Relaxed structures: I41/amd Mg2NF(001) on C2/m Ga2O3(100)

2 cells of Mg2NF(001) on 2 of Ga2O3(100), with [1-10] along [001]; the film is strained by +3.4% and −1.2% in the plane and −0.9% along its normal. The learned potential PET-MAD placed the film on the substrate, for up to three pairs of terminations. DFT then relaxed up to 6 Å on each side of the interface, with the rest of the substrate held and the rest of the film rigid, and the same atoms of each slab alone.

The interface (16 F, 32 Ga, 32 Mg, 16 N and 48 O atoms), relaxed in r2SCAN+rVV10:
144
Lattice="0 5.807 0 -6.0793 0 0 0 0 56" pbc="T T F"
O -4.562 1.219 7.261
O -1.522 1.219 7.261
O -4.56 4.522 7.279
O -1.52 4.522 7.279
Ga -3.042 5.777 7.538
Ga -0.002 5.777 7.538
Ga -4.56 2.866 8.138
Ga -1.52 2.866 8.138
O -3.04 2.854 9.2
O 0 2.854 9.2
O -3.04 5.8 9.428
O 0 5.8 9.428
Ga -4.559 5.769 10.443
Ga -1.52 5.769 10.443
Ga -3.042 2.958 11.149
Ga -0.002 2.958 11.149
O -4.561 4.153 11.284
O -1.522 4.153 11.284
O -4.561 1.573 11.354
O -1.521 1.573 11.354
O -3.04 2.749 13.172
O 0 2.749 13.172
O -3.04 0.141 13.261
O 0 0.141 13.261
Ga -4.559 1.353 13.34
Ga -1.52 1.353 13.34
Ga -3.04 4.341 14.148
Ga 0 4.341 14.148
O -4.559 4.299 15.187
O -1.52 4.299 15.187
O -4.559 1.485 15.271
O -1.52 1.485 15.271
Ga -3.04 1.442 16.31
Ga 0 1.442 16.31
Ga -4.559 4.431 17.117
Ga -1.52 4.431 17.117
O -3.04 5.643 17.197
O 0 5.643 17.197
O -3.04 3.035 17.285
O 0 3.035 17.285
O -4.559 4.206 19.114
O -1.52 4.206 19.114
O -4.559 1.599 19.202
O -1.52 1.599 19.202
Ga -3.04 2.811 19.282
Ga 0 2.811 19.282
Ga -4.559 5.799 20.09
Ga -1.52 5.799 20.09
O -3.04 5.756 21.128
O 0 5.756 21.128
O -3.04 2.943 21.212
O 0 2.943 21.212
Ga -4.559 2.9 22.251
Ga -1.52 2.9 22.251
Ga -3.04 0.081 23.059
Ga 0 0.081 23.059
O -4.559 1.293 23.139
O -1.52 1.293 23.139
O -4.559 4.492 23.227
O -1.52 4.492 23.227
O -6.066 3.06 25.135
O -3.052 3.062 25.126
O -6.066 5.662 25.052
O -3.052 5.665 25.054
Ga -4.559 4.275 25.225
Ga -1.52 4.254 25.207
Ga -6.031 1.451 26.011
Ga -3.088 1.458 26.009
O -1.52 1.43 26.959
O -4.559 1.432 27.114
O -1.519 4.381 27.124
O -4.559 4.376 27.176
Ga -0.02 4.326 28.179
Ga -3.018 4.397 28.18
Ga -1.52 1.452 28.81
O -0.046 0.143 29.095
O -2.981 0.174 29.143
O -0.058 2.733 29.126
O -2.993 2.767 29.082
Ga -4.56 1.452 29.184
Mg -3.001 2.988 31.093
Mg -0.039 5.732 31.104
N -4.559 1.459 31.176
F -1.519 1.457 31.166
F -4.56 4.361 31.241
Mg -0.033 2.933 31.43
N -1.52 4.358 31.358
Mg -3.006 5.786 31.428
Mg -4.558 1.458 33.306
Mg -1.521 4.359 33.37
F -6.06 0.011 33.546
F -3.058 2.903 33.561
N -3.052 0.024 33.69
N -6.066 2.89 33.691
Mg -1.519 1.457 34.031
Mg -4.559 4.36 34.022
Mg -3.04 0.006 35.805
Mg 0 2.909 35.805
F -4.558 1.457 36.16
N -1.519 1.457 36.161
N -4.559 4.36 36.161
F -1.518 4.361 36.16
Mg 0 0.005 36.518
Mg -3.039 2.908 36.518
Mg -1.521 1.456 38.278
Mg -4.561 4.36 38.278
N -6.079 0.005 38.635
F -3.038 0.004 38.635
F -6.078 2.907 38.635
N -3.039 2.909 38.635
Mg -4.559 1.457 38.992
Mg -1.519 4.36 38.992
Mg 0 0.006 40.752
Mg -3.04 2.909 40.752
N -4.559 1.457 41.109
F -1.518 1.457 41.107
F -4.558 4.361 41.107
N -1.519 4.36 41.109
Mg -3.039 0.005 41.466
Mg 0 2.908 41.466
Mg -4.561 1.456 43.226
Mg -1.521 4.36 43.226
F -6.078 0.004 43.583
N -3.039 0.005 43.583
N -6.079 2.909 43.583
F -3.038 2.907 43.583
Mg -1.519 1.457 43.94
Mg -4.559 4.36 43.94
Mg -3.04 0.006 45.686
Mg 0 2.909 45.686
F -4.559 1.457 46.016
F -1.52 4.36 46.016
N -1.519 1.456 46.055
N -4.558 4.36 46.055
Mg 0 0.004 46.414
Mg -3.04 2.908 46.414
Mg -1.521 1.456 48.245
Mg -4.561 4.36 48.245
N 0 0.005 48.51
N -3.04 2.909 48.51
F -3.038 0.004 48.687
F -6.078 2.908 48.687
Mg -4.562 1.458 48.796
Mg -1.522 4.361 48.796

The strained slab of I41/amd Mg2NF(001) alone (16 F, 32 Mg and 16 N atoms), relaxed in r2SCAN+rVV10:
64
Lattice="0 5.807 0 -6.0793 0 0 0 0 32" pbc="T T F"
Mg -6.078 0.007 7.088
Mg -3.039 2.91 7.087
F -1.518 1.458 7.216
F -4.558 4.362 7.216
N -4.558 1.459 7.351
N -1.519 4.362 7.351
Mg -3.039 0.007 7.631
Mg -6.078 2.91 7.631
Mg -4.558 1.459 9.456
Mg -1.519 4.362 9.456
F -6.078 0.007 9.801
N -3.038 0.007 9.809
N -6.078 2.91 9.809
F -3.038 2.91 9.803
Mg -1.518 1.458 10.177
Mg -4.558 4.362 10.177
Mg -3.038 0.007 11.935
Mg -6.078 2.911 11.935
F -4.557 1.459 12.29
N -1.518 1.458 12.292
N -4.557 4.361 12.292
F -1.517 4.362 12.29
Mg -6.078 0.006 12.649
Mg -3.038 2.91 12.649
Mg -1.52 1.458 14.409
Mg -4.559 4.361 14.409
N -6.077 0.007 14.765
F -3.037 0.005 14.765
F -6.077 2.909 14.765
N -3.038 2.91 14.765
Mg -4.558 1.458 15.122
Mg -1.518 4.361 15.122
Mg -6.078 0.007 16.883
Mg -3.038 2.911 16.883
N -4.557 1.458 17.239
F -1.517 1.459 17.238
F -4.557 4.362 17.238
N -1.518 4.361 17.239
Mg -3.038 0.006 17.596
Mg -6.078 2.91 17.596
Mg -4.559 1.458 19.356
Mg -1.52 4.361 19.356
F -6.077 0.005 19.713
N -3.038 0.007 19.713
N -6.077 2.91 19.713
F -3.037 2.909 19.713
Mg -1.518 1.458 20.07
Mg -4.558 4.361 20.07
Mg -3.039 0.007 21.817
Mg -6.078 2.911 21.817
F -4.558 1.458 22.146
F -1.518 4.361 22.146
N -1.517 1.458 22.185
N -4.557 4.361 22.185
Mg -6.078 0.006 22.544
Mg -3.039 2.909 22.544
Mg -1.52 1.458 24.375
Mg -4.56 4.361 24.375
N -6.078 0.006 24.64
N -3.038 2.91 24.64
F -3.037 0.005 24.817
F -6.077 2.909 24.817
Mg -4.561 1.459 24.926
Mg -1.521 4.362 24.926
